Relaxed structures: amorphous SiO2/HfO2 with an oxide layer of 75% Sn and 25% Ta

Each slab has the added oxide between SiO2 below and HfO2 above. Learned potentials melted, quenched and relaxed it. DFT then relaxed only its middle, for up to 12 steps.

A slab (Hf24O113Si24Sn6Ta2), relaxed in r2SCAN:
169
Lattice="10.5 0 0 0 10.5 0 0 0 30" pbc="T T F"
O 0.84 8.941 5.487
O 9.098 7.178 5.73
O 5.346 7.885 5.806
O 3.725 9.862 5.75
O 6.382 10.398 5.941
O 8.989 4.465 5.992
O 1.665 0.791 6.054
O 8.192 1.866 6.147
O 2.261 3.598 6.218
O 4.191 5.452 6.183
O 6.791 5.821 6.207
Si 2.143 9.735 6.191
Si 9.937 8.491 6.266
Si 5.168 9.394 6.374
O 8.937 9.77 6.356
Si 8.383 5.905 6.476
Si 5.375 6.476 6.605
Si 7.77 0.373 6.655
Si 1.586 2.216 6.816
Si 9.028 3.075 6.844
O 0.037 2.566 7.022
Si 2.922 4.879 7.01
O 1.899 6.135 7.249
O 2.336 8.826 7.552
O 10.449 7.977 7.721
Si 1.474 7.513 8.029
O 5.347 9.317 8.003
O 8.534 5.994 8.101
O 2.355 1.893 8.203
O 5.153 6.781 8.202
O 7.542 0.557 8.25
O 8.458 3.424 8.342
O 3.437 4.273 8.441
Si 5.214 8.133 9.117
Si 8.52 4.809 9.212
Si 2.932 2.97 9.256
O 1.457 6.946 9.556
Si 7.519 1.14 9.775
O 9.919 5.024 9.978
O 6.61 8.089 9.981
O 6.569 2.434 10.111
O 1.581 3.341 10.09
O 7.206 4.967 10.112
O 4.037 8.167 10.228
O 3.969 2.334 10.308
O 8.99 1.532 10.412
Si 0.436 6.171 10.563
O 6.912 0.023 10.795
Si 6.758 3.747 11.062
O 10.03 7.349 11.143
Si 6.845 8.985 11.309
Si 1.331 3.677 11.648
O 1.222 5.302 11.701
O 2.735 0.506 11.763
Si 3.565 1.864 11.829
Si 9.053 2.188 11.911
Si 4.167 8.028 11.878
O 8.02 3.439 12.034
O 5.592 4.215 12.045
O 0.008 2.852 12.226
O 8.11 8.614 12.224
O 5.501 8.936 12.232
O 4.549 6.507 12.291
O 2.625 3.083 12.436
Si 9.656 8.165 12.473
O 2.841 8.382 12.673
O 4.87 1.646 12.779
O 0.121 9.378 12.799
O 8.382 1.109 12.947
Si 5.163 5.319 13.172
Sn 1.927 10.027 13.288
Sn 6.532 1.117 13.579
O 9.765 7.058 13.679
O 1.076 1.163 14.006
O 4.128 4.611 14.185
O 6.37 5.84 14.165
O 0.651 4.668 14.348
O 6.485 10.033 14.7
Hf 0.534 2.695 14.955
O 6.165 2.389 15.133
O 2.994 9.993 15.052
O 9.088 2.409 15.179
Ta 10.337 6.124 15.188
O 2.577 2.761 15.662
Sn 4.442 3.376 15.668
O 8.689 9.388 16.043
Hf 6.78 6.039 16.063
O 8.674 6.636 16.077
Si 7.09 9.599 16.121
O 0.693 7.463 16.184
Sn 2.61 0.824 16.395
Hf 7.794 2.452 16.541
O 0.656 1.319 16.626
O 7.558 4.335 16.561
O 6.289 8.202 16.634
O 10.439 4.587 16.75
O 5.057 4.854 16.905
O 6.811 0.342 17.211
O 4.329 1.774 17.21
Sn 9.649 8.218 17.334
O 9.017 2.243 18.178
O 2.219 0.076 18.264
O 1.903 5.814 18.392
O 7.011 6.202 18.43
Ta 0.336 4.808 18.519
Sn 0.241 1.108 18.579
O 6.526 2.844 18.598
O 9.84 6.557 18.584
O 7.995 8.603 18.605
Hf 5.535 1.034 18.736
Hf 6.005 8.041 18.742
O 10.211 9.669 18.668
O 1.194 2.949 18.755
Hf 5.66 4.727 18.885
O 4.76 9.599 19.06
O 4.633 6.643 19.233
O 3.993 4.256 19.858
O 9.364 4.46 19.861
Hf 8.158 2.682 20.022
Hf 2.935 9.978 20.024
O 4.065 1.356 20.067
Hf 2.864 6.207 20.069
Hf 8.405 6.401 20.1
Hf 2.638 2.813 20.186
Hf 8.71 9.619 20.235
O 9.504 1.084 20.304
O 6.903 0.943 20.379
O 2.217 8.096 20.391
O 1.599 0.981 20.59
O 1.561 4.619 20.642
O 6.897 4.56 20.554
O 6.816 7.973 20.606
O 9.498 7.946 20.792
O 2.784 2.776 22.23
O 8.033 2.787 22.221
O 2.786 6.282 22.228
O 8.036 6.273 22.221
O 2.782 9.778 22.229
O 8.03 9.775 22.221
O 0.258 2.781 22.416
O 5.506 2.781 22.416
O 0.261 6.281 22.42
O 5.509 6.279 22.414
O 0.256 9.78 22.415
O 5.505 9.781 22.417
Hf 1.376 1.03 22.712
Hf 6.622 1.03 22.704
Hf 1.378 4.53 22.712
Hf 6.629 4.53 22.707
Hf 1.377 8.031 22.713
Hf 6.625 8.03 22.703
Hf 4.044 2.778 23.812
Hf 9.291 2.779 23.805
Hf 4.046 6.278 23.81
Hf 9.29 6.277 23.807
Hf 4.04 9.778 23.812
Hf 9.289 9.778 23.804
O 2.749 1.028 24.183
O 5.192 1.03 24.236
O 7.999 1.031 24.169
O 10.439 1.029 24.233
O 2.755 4.531 24.182
O 5.197 4.529 24.234
O 8.002 4.532 24.182
O 10.443 4.528 24.235
O 2.752 8.031 24.185
O 5.195 8.028 24.233
O 8 8.027 24.173
O 10.441 8.031 24.237

A slab (Hf24O113Si24Sn6Ta2), relaxed in r2SCAN:
169
Lattice="10.5 0 0 0 10.5 0 0 0 30" pbc="T T F"
O 9.739 0.756 5.433
O 1.187 9.284 5.562
O 8.251 6.157 5.844
O 9.006 8.667 5.76
O 8.738 3.546 5.859
Si 10.173 9.781 6.019
O 2.245 6.961 6.219
O 3.973 8.956 6.162
O 6.047 0.08 6.277
Si 9.345 2.083 6.343
O 5.645 2.652 6.369
O 3.972 4.904 6.368
O 6.487 8.022 6.431
Si 2.411 8.58 6.434
Si 8.047 7.609 6.557
Si 8.325 4.835 6.781
Si 5.438 9.182 6.837
O 3.032 2.526 6.887
O 0.265 2.458 7.009
Si 4.377 3.445 7.001
Si 6.451 1.424 7.081
Si 2.793 5.747 7.148
O 8.058 1.578 7.203
Si 1.647 2.975 7.642
O 1.712 4.614 7.619
O 6.914 4.845 7.628
O 10.213 9.863 7.64
O 9.506 5.06 7.894
O 2.159 9.079 7.97
O 8.411 7.379 8.166
O 3.34 6.514 8.46
O 5.422 9.258 8.48
O 5.941 1.275 8.614
O 4.755 3.789 8.561
O 0.404 7.352 8.563
Si 0.667 8.96 8.584
Si 9.608 6.411 8.792
Si 6.05 4.673 9.009
O 1.731 2.239 9.071
Si 5.9 10.411 9.474
O 7.016 3.767 9.916
O 5.365 5.831 9.893
Si 3.722 5.977 9.923
O 0.469 9.595 10.028
O 7.358 10.025 10.09
O 2.784 4.685 10.202
O 9.536 5.85 10.329
Si 2.003 3.266 10.454
O 4.872 0.128 10.691
O 0.501 3.693 10.985
O 3.433 7.084 11.049
Si 7.116 3.205 11.418
O 7.554 1.671 11.526
Si 9.818 4.718 11.482
Si 7.742 0.076 11.572
O 2.964 2.64 11.622
Si 0.165 9.494 11.598
O 8.442 3.987 11.954
O 0.053 7.937 11.99
O 9.243 10.206 11.978
O 5.625 3.348 12.082
O 1.406 10.243 12.315
Si 5.014 10.333 12.28
Si 3.791 7.502 12.561
O 4.056 9.093 12.632
O 6.587 10.012 12.593
Si 4.234 2.703 12.679
O 10.226 5.333 12.963
O 4.491 1.142 13.06
O 5.137 6.775 13.105
O 2.582 7.113 13.539
Sn 0.638 7.033 13.607
O 3.864 3.489 14.036
O 7.228 5.17 14.18
Sn 1.83 10.199 14.199
O 0.601 1.135 14.688
O 0.51 8.77 14.72
Ta 5.987 6.481 14.76
Hf 8.986 4.938 14.974
O 7.465 7.631 15.049
O 3.442 9.99 15.143
O 9.013 2.976 15.238
O 0.033 6.31 15.357
O 8.197 0.025 15.632
Si 3.993 3.852 15.647
Ta 9.556 1.278 15.691
O 4.993 5.161 15.802
O 5.237 7.888 15.966
O 2.508 4.255 16.146
O 4.618 2.588 16.45
Hf 7.089 9 16.575
O 2.293 7.166 16.651
Sn 0.433 8.065 16.672
O 8.522 5.313 16.769
Hf 3.687 8.895 16.837
O 5.438 10.27 16.917
O 9.003 8.222 17.107
O 1.646 9.658 17.1
O 10.172 1.141 17.425
Sn 1.906 5.422 17.638
Sn 4.771 1.339 17.973
Sn 8.627 6.513 18.298
O 6.79 7.593 18.274
O 0.556 4.171 18.362
O 0.286 6.802 18.375
O 4.102 7.697 18.482
O 7.492 10.047 18.52
O 3.605 10.165 18.595
O 3.606 5.003 18.729
Hf 1.65 0.389 18.835
O 2.982 2.075 18.898
O 7.102 5.158 18.919
O 0.046 9.553 19.028
Hf 5.328 6.193 19.057
Hf 9.081 0.553 19.152
O 5.548 2.467 19.42
O 8.508 2.426 19.48
O 0.4 1.56 19.92
Hf 0.028 3.495 20.123
O 8.824 7.433 20.094
Hf 3.617 3.545 20.159
Hf 7.146 3.651 20.21
Hf 3.717 8.68 20.242
Hf 7.063 8.783 20.177
O 2.116 7.362 20.348
Hf 0.328 8.101 20.326
O 5.464 7.371 20.596
O 2.005 9.93 20.642
O 1.849 4.279 20.738
O 8.927 4.615 20.747
O 5.292 4.672 20.695
O 5.42 9.914 20.688
O 8.668 10.024 20.804
O 0.114 3.456 22.357
O 3.639 3.457 22.36
O 7.127 3.454 22.363
O 0.129 8.707 22.355
O 3.648 8.708 22.353
O 7.138 8.705 22.358
O 0.129 0.734 22.549
O 3.634 0.736 22.547
O 7.132 0.736 22.555
O 0.131 5.982 22.555
O 3.636 5.983 22.556
O 7.132 5.985 22.561
Hf 1.881 4.876 22.84
Hf 5.384 4.87 22.849
Hf 8.878 4.87 22.846
Hf 1.883 10.125 22.833
Hf 5.385 10.121 22.837
Hf 8.88 10.12 22.839
Hf 0.126 2.207 23.94
Hf 3.631 2.206 23.941
Hf 7.128 2.207 23.948
Hf 0.135 7.459 23.942
Hf 3.639 7.461 23.941
Hf 7.137 7.461 23.948
O 1.873 3.506 24.307
O 5.378 3.504 24.326
O 8.872 3.504 24.324
O 1.889 8.759 24.305
O 5.389 8.757 24.316
O 8.885 8.756 24.318
O 1.879 1.066 24.358
O 5.376 1.061 24.364
O 8.881 1.061 24.366
O 1.885 6.319 24.364
O 5.384 6.315 24.372
O 8.887 6.314 24.37

A slab (Hf24O113Si24Sn6Ta2), relaxed in r2SCAN:
169
Lattice="10.5 0 0 0 10.5 0 0 0 29" pbc="T T F"
O 0.157 7.94 5.25
O 8.508 2.124 5.282
O 2.84 7.321 5.332
O 8 7.351 5.293
O 0.565 1.267 5.437
O 2.162 9.77 5.447
O 5.884 2.443 5.522
O 5.411 6.386 5.497
O 9.048 9.944 5.648
O 3.276 1.653 5.653
O 7.429 4.682 5.651
Si 1.643 8.293 5.829
Si 9.534 1 5.915
Si 9.2 8.319 5.899
Si 7.337 3.072 5.956
Si 6.974 6.236 5.969
Si 1.981 0.748 6.062
Si 3.934 6.487 6.192
O 3.195 5.057 6.417
Si 4.66 1.943 6.472
O 4.979 0.571 7.287
O 1.437 8.235 7.426
O 9.583 1.3 7.519
O 9.196 7.953 7.502
O 7.467 2.858 7.564
O 4.41 3.12 7.561
O 7.012 6.582 7.57
O 4.149 7.168 7.633
O 1.915 0.639 7.707
Si 3.121 4.091 7.705
O 1.792 3.168 7.837
O 7.395 0.229 8.134
Si 8.22 1.629 8.322
Si 5.835 0.018 8.54
Si 8.152 7.243 8.53
O 5.526 8.97 8.697
Si 1.863 1.843 8.799
Si 4.285 8 9.005
Si 1.383 8.511 9.032
O 3.275 4.668 9.222
O 2.958 8.9 9.347
O 0.091 9.474 9.398
O 8.699 6.054 9.534
O 3.214 1.989 9.672
O 8.099 8.411 9.68
O 8.039 2.128 9.849
O 0.636 1.79 9.851
O 5.784 0.7 10.011
O 1.206 7.24 10.044
O 4.744 7.062 10.243
Si 3.409 3.477 10.367
Si 9.252 9.335 10.377
Si 7.16 1.11 10.788
O 4.849 3.544 10.993
O 8.288 10.487 10.981
Si 8.991 5.675 11.107
O 0.102 5.345 11.227
O 2.042 3.53 11.286
Si 0.918 2.334 11.357
O 7.987 4.48 11.495
Si 1.325 6.435 11.46
O 2.907 6.192 11.826
Si 4.465 6.739 11.811
O 9.971 8.978 11.774
O 9.965 2.739 11.974
O 6.656 1.701 12.202
O 1.489 1.182 12.328
Sn 6.283 3.918 12.258
O 8.754 6.814 12.313
O 5.477 5.724 12.555
O 4.791 8.16 12.61
O 0.84 7.159 12.859
Si 9.877 7.861 12.911
Si 9.296 2.795 13.432
O 5.286 3.101 13.806
O 7.775 3.041 13.859
O 2.511 3.241 14.03
O 10.133 4.057 14.136
O 7.261 9.992 14.134
O 9.813 1.377 14.18
Sn 1.35 1.614 14.22
Sn 5.806 8.533 14.219
Hf 6.354 1.434 14.412
O 9.594 8.508 14.377
O 4.849 10.296 14.734
O 2.038 10.379 14.904
Sn 3.974 3.647 15.176
O 3.858 7.957 15.319
Hf 8.966 10.141 15.407
O 6.484 7.395 15.74
O 7.74 1.351 15.911
Ta 3.406 9.76 15.945
O 4.841 1.998 16.011
O 0.835 2.579 15.963
Ta 10.312 4.413 15.954
O 4.769 5.152 16.06
O 8.861 5.565 16.27
O 1.132 5.612 16.394
Sn 4.686 6.951 16.87
O 8.119 9.168 16.939
O 10.254 0.286 17.019
Hf 8 7.141 17.265
O 2.267 8.698 17.296
O 2.938 0.612 17.431
O 4.873 9.08 17.395
O 9.678 3.307 17.567
O 2.839 3.127 17.687
O 9.942 7.764 17.714
Hf 1.119 1.704 17.829
Hf 7.943 1.939 17.836
O 6.365 3.342 17.762
Sn 1.29 7.068 17.899
O 6.317 0.791 18.128
Hf 4.64 1.979 18.075
O 3.196 6.192 18.179
O 6.122 6.469 18.196
O 8.3 5.733 18.917
Hf 9.773 9.595 18.885
O 8.728 0.737 19.142
Hf 6.043 9.551 19.11
Hf 2.667 4.452 19.152
Hf 6.482 4.685 19.18
O 0.893 5.577 19.195
Hf 2.82 9.687 19.157
O 1.06 0.292 19.259
Hf 9.742 4.453 19.278
O 4.355 0.542 19.523
O 1.013 3.079 19.539
O 7.882 8.559 19.508
O 4.554 3.564 19.574
O 1.138 8.315 19.613
O 8.01 3.279 19.668
O 4.443 8.413 19.733
O 2.756 4.349 21.284
O 6.253 4.356 21.281
O 9.755 4.35 21.279
O 2.757 9.598 21.283
O 6.255 9.605 21.279
O 9.752 9.601 21.28
O 2.754 1.821 21.475
O 6.254 1.828 21.473
O 9.755 1.824 21.475
O 2.754 7.07 21.477
O 6.254 7.078 21.48
O 9.755 7.073 21.47
Hf 1.005 2.938 21.765
Hf 4.503 2.941 21.765
Hf 8.005 2.942 21.762
Hf 1.005 8.187 21.762
Hf 4.503 8.19 21.767
Hf 8.005 8.192 21.763
Hf 2.754 0.351 22.867
Hf 6.254 0.355 22.863
Hf 9.753 0.352 22.865
Hf 2.754 5.601 22.868
Hf 6.254 5.604 22.868
Hf 9.754 5.603 22.862
O 1.004 4.308 23.236
O 4.505 4.309 23.239
O 8.005 4.31 23.236
O 1.003 9.557 23.233
O 4.505 9.559 23.24
O 8.004 9.56 23.238
O 1.004 1.499 23.294
O 4.503 1.501 23.291
O 8.003 1.502 23.288
O 1.001 6.75 23.291
O 4.502 6.75 23.295
O 8.007 6.752 23.29

A slab (Hf24O113Si24Sn6Ta2), relaxed in r2SCAN:
169
Lattice="10.5 0 0 0 10.5 0 0 0 30" pbc="T T F"
O 2.934 7.616 5.387
O 2.021 5.082 5.54
O 2.283 10.496 5.755
O 10.009 3.853 5.906
O 4.697 5.555 5.945
Si 3.159 6.142 6.071
O 1.854 2.555 6.16
O 7.084 4.106 6.161
Si 1.091 3.98 6.339
Si 2.674 8.983 6.269
O 6.705 0.15 6.519
Si 2.622 1.268 6.739
O 4.266 1.364 6.726
O 9.384 10.019 6.715
Si 8.585 3.684 6.752
Si 6.032 5.204 6.835
O 4.204 9.258 6.846
Si 5.177 0.056 7.126
O 8.49 2.088 7.096
O 6.965 6.523 7.088
O 1.292 8.655 7.1
Si 8.154 0.487 7.247
O 9.471 7.399 7.319
Si 10.236 8.835 7.511
O 2.877 6.383 7.658
O 1.141 4.42 7.905
O 8.774 4.814 7.932
Si 8.352 6.4 7.951
O 2.164 1.002 8.298
O 5.543 4.683 8.309
Si 2.068 5.465 8.721
O 5.476 10.496 8.688
O 8.065 0.122 8.825
O 10.206 9.215 9.092
O 4.191 2.527 9.279
Si 4.659 4.075 9.521
O 8.155 6.798 9.482
Si 2.934 1.561 9.62
O 3.229 4.832 9.66
O 1.06 6.226 9.747
Si 9.083 10.046 9.939
O 4.643 8.272 10.1
Si 4.808 9.906 10.053
O 3.458 0.231 10.362
O 1.862 2.349 10.508
O 5.565 4.208 10.832
O 9.386 0.753 10.96
Si 8.205 7.355 10.982
O 8.555 8.937 10.998
O 10.394 3.704 11.523
Sn 0.426 5.606 11.486
O 5.661 9.865 11.495
O 6.722 7.304 11.562
Si 5.381 8.172 11.595
Si 0.979 2.564 11.826
O 9.312 6.582 11.867
Si 5.676 4.013 12.447
O 0.746 1.075 12.501
O 6.37 2.608 12.798
O 1.878 5.673 12.789
O 4.504 7.653 12.793
Sn 9.244 0.345 12.915
O 4.063 1.397 13.035
O 4.182 4.305 13.009
O 1.92 3.066 13.086
O 6.577 5.207 13.07
O 2.401 9.395 13.395
Si 2.695 4.467 13.52
O 7.484 10.284 13.502
Sn 5.855 0.857 13.615
Sn 2.377 0.809 13.682
O 9.178 2.028 13.939
O 10.218 9.711 14.299
Sn 3.711 8.388 14.453
O 8.597 5.054 14.565
Si 7.009 5.442 14.6
O 5.105 9.736 14.864
O 2.566 4.479 15.126
O 0.416 6.263 15.372
O 6.784 6.836 15.397
Si 9.333 2.335 15.475
O 5.908 4.558 15.5
O 3.877 6.748 15.516
O 1.732 1.106 15.559
O 5.858 1.439 15.585
O 10.433 3.571 15.616
Si 9.798 5.163 15.651
Ta 0.548 9.851 15.93
O 2.084 8.666 15.977
O 8.046 2.709 16.37
O 9.852 1.085 16.451
Hf 2.086 6.38 16.537
Hf 1.946 3.188 16.613
Sn 5.912 3.071 16.813
Hf 5.786 10.225 16.812
O 9.044 5.326 17.043
Hf 5.582 6.423 16.97
O 3.873 2.695 17.203
O 5.016 8.35 17.241
O 10.097 8.91 17.151
O 1.277 4.812 17.486
O 3.792 5.276 17.537
O 7.622 9.955 17.592
O 4.159 0.124 17.825
O 6.63 4.727 17.965
Hf 8.439 1.425 18.055
O 6.437 1.685 18.193
O 1.528 2.449 18.441
O 2.015 7.316 18.364
O 7.234 7.106 18.6
Ta 8.411 5.132 18.807
Hf 8.842 8.666 18.844
Hf 3.513 8.788 18.77
O 9.219 3.303 18.875
Hf 3.427 1.6 18.977
O 9.522 0.174 19.139
O 9.589 6.696 19.119
O 2.165 10.309 19.073
Si 3.863 5.213 19.189
O 4.673 6.657 19.199
O 4.619 3.83 19.648
O 5.251 9.27 19.811
O 0.105 8.634 20.145
Hf 0.608 3.302 20.189
O 2.524 5.207 20.172
Hf 0.98 6.841 20.155
Hf 6.163 7.474 20.348
Hf 0.633 0.058 20.421
O 4.581 1.352 20.641
O 2.088 1.799 20.635
O 7.543 4.696 20.578
O 2.905 8.185 20.638
O 7.67 9.038 20.574
O 10.323 5.067 20.754
O 10.065 1.799 20.948
Hf 5.837 3.731 21.348
Hf 5.9 10.452 21.428
O 6.929 1.974 21.586
O 5.029 5.695 21.553
O 7.442 6.892 21.886
O 5.41 8.389 22.099
O 1.883 10.197 22.097
O 1.518 3.553 22.223
O 1.737 6.813 22.237
O 9.893 10.172 22.221
Hf 3.094 1.561 22.359
Hf 8.7 1.418 22.512
O 4.142 3.379 22.512
Hf 3.037 5.174 22.537
Hf 8.733 5.241 22.477
O 9.779 7.031 22.475
Hf 3.325 8.598 22.546
O 9.388 3.337 22.716
O 4.321 0.021 22.784
Hf 8.396 8.54 22.882
O 7.393 10.334 22.88
O 6.824 4.753 23.257
Hf 5.95 6.617 23.336
O 3.955 6.764 23.597
Hf 0.701 10.271 23.81
Hf 0.525 3.386 23.917
Hf 0.64 6.924 23.936
O 1.913 1.602 24.022
O 9.909 1.421 24.204
O 1.906 5.028 24.245
O 1.994 8.649 24.176
O 9.929 5.211 24.257
O 7.226 7.744 24.287
O 9.967 8.681 24.361

A slab (Hf24O113Si24Sn6Ta2), relaxed in r2SCAN:
169
Lattice="10.5 0 0 0 10.5 0 0 0 30" pbc="T T F"
O 0.076 7.246 5.399
O 2.615 6.814 5.575
O 7.717 6.801 5.929
O 3.907 4.44 5.98
O 1.752 9.341 6.041
O 5.443 2.107 6.066
O 6.523 4.466 6.117
O 3.986 0.092 6.226
O 5.176 6.732 6.218
Si 1.427 7.761 6.151
Si 9.23 7.217 6.329
Si 3.738 6.014 6.408
O 6.92 10.473 6.412
Si 5.208 3.607 6.543
O 9.103 8.836 6.514
Si 5.449 0.635 6.745
Si 6.545 5.991 6.685
Si 2.524 10.424 6.973
O 1.488 1.186 7.199
Si 8.323 10.082 7.182
O 9.348 0.839 7.384
O 10.342 3.313 7.413
O 9.539 5.99 7.373
O 1.266 7.563 7.768
Si 0.108 1.765 7.893
O 3.376 6.123 7.993
O 5.057 3.62 8.159
Si 10.142 4.735 8.193
O 6.45 5.825 8.335
O 5.37 0.556 8.365
O 2.964 9.984 8.492
O 7.96 9.428 8.609
O 1.083 5.178 8.804
Si 2.001 6.512 8.764
Si 5.653 4.68 9.223
Si 4.172 0.146 9.371
O 0.431 1.677 9.432
O 9.195 4.285 9.485
O 6.487 3.725 10.191
O 4.62 5.466 10.189
O 2.286 7.246 10.162
Si 8.538 9.256 10.151
O 3.56 1.355 10.31
O 4.732 9.457 10.304
O 9.45 7.924 10.478
O 9.35 0.077 10.716
Si 10.452 1.252 10.896
O 7.235 9.046 11.018
Si 9.279 4.098 11.114
O 9.992 2.675 11.523
Si 5.715 8.927 11.472
O 9.946 5.495 11.572
O 1.305 0.748 11.667
Si 2.726 1.584 11.696
Si 4.724 5.931 11.74
Si 6.452 3.592 11.806
Si 2.339 7.399 11.772
O 5.446 7.375 11.831
Si 9.837 7.086 11.852
O 5.907 2.104 12.117
O 7.989 3.956 12.101
O 2.357 3.093 12.172
O 3.216 6.133 12.322
O 0.842 7.484 12.32
O 2.944 8.768 12.415
O 5.521 4.742 12.49
O 5.634 9.934 12.719
O 3.62 1.016 12.945
Si 5.273 0.954 13.09
O 9.02 7.495 13.159
Sn 2.018 3.487 14.098
Sn 2.145 9.416 14.097
O 0.776 4.994 14.181
O 0.323 10.222 14.403
O 5.915 1.242 14.509
O 3.867 3.6 14.743
Hf 9.631 8.306 14.898
O 7.917 9.213 14.961
O 3.76 9.907 15.082
O 7.99 3.998 15.163
O 0.721 2.556 15.332
O 1.35 8.004 15.288
Sn 9.804 4.78 15.451
Sn 6.969 0.145 15.746
O 9.574 6.647 15.973
O 8.637 1.44 16.096
Sn 0.085 0.862 16.284
Si 4.058 3.435 16.367
O 3.766 1.865 16.691
Ta 7.475 3.068 16.754
O 1.817 10.448 16.825
O 9.953 9.387 16.901
Ta 3.745 10.437 16.924
O 6.378 1.607 16.957
O 5.558 3.966 16.97
O 2.86 4.348 16.971
O 5.669 9.645 16.962
O 9.431 3.971 17.265
Hf 1.414 8.309 17.338
O 3.301 8.659 17.694
O 10.436 1.115 18.419
O 1.205 6.537 18.498
O 7.553 3.228 18.696
O 7.756 8.493 18.69
O 4.363 0.39 18.832
Hf 2.456 4.859 18.84
O 4.275 5.941 18.844
O 7.702 0.504 18.906
O 7.618 5.657 18.953
Hf 9.389 9.728 19.016
Hf 6.125 9.781 18.981
O 0.769 9.018 19.11
Hf 5.764 4.528 19.24
Sn 9.364 4.473 19.213
O 3.841 3.416 19.388
O 0.858 3.691 19.354
Hf 0.517 1.833 20.224
Hf 7.693 7.176 20.279
O 5.808 8.271 20.276
Hf 4.236 1.712 20.353
Hf 7.633 1.858 20.398
Hf 0.827 7.425 20.417
Hf 4.098 7.182 20.45
O 5.961 3.01 20.588
O 9.28 3.033 20.609
O 9.395 8.309 20.571
O 2.352 1.106 20.718
O 9.587 5.835 20.672
O 2.576 8.335 20.728
O 5.968 0.472 20.821
O 9.484 0.504 20.792
O 2.421 5.749 20.795
O 5.901 5.767 20.86
O 0.692 1.683 22.488
O 4.183 1.683 22.487
O 7.689 1.679 22.485
O 0.695 6.93 22.468
O 4.178 6.931 22.47
O 7.689 6.925 22.466
O 0.69 4.401 22.68
O 4.19 4.402 22.68
O 7.69 4.396 22.671
O 0.693 9.655 22.67
O 4.189 9.655 22.67
O 7.69 9.651 22.664
Hf 2.44 0.274 22.968
Hf 5.941 0.269 22.963
Hf 9.442 0.268 22.963
Hf 2.44 5.518 22.959
Hf 5.941 5.513 22.954
Hf 9.44 5.512 22.954
Hf 7.691 8.177 24.05
Hf 0.69 2.931 24.075
Hf 4.19 2.932 24.074
Hf 7.69 2.929 24.071
Hf 0.692 8.178 24.055
Hf 4.189 8.18 24.056
O 2.439 1.636 24.45
O 5.94 1.633 24.44
O 9.44 1.631 24.443
O 2.439 6.886 24.434
O 5.939 6.884 24.421
O 9.441 6.881 24.422
O 2.44 4.081 24.493
O 5.943 4.078 24.493
O 9.437 4.076 24.492
O 2.441 9.328 24.487
O 5.942 9.324 24.482
O 9.439 9.322 24.48
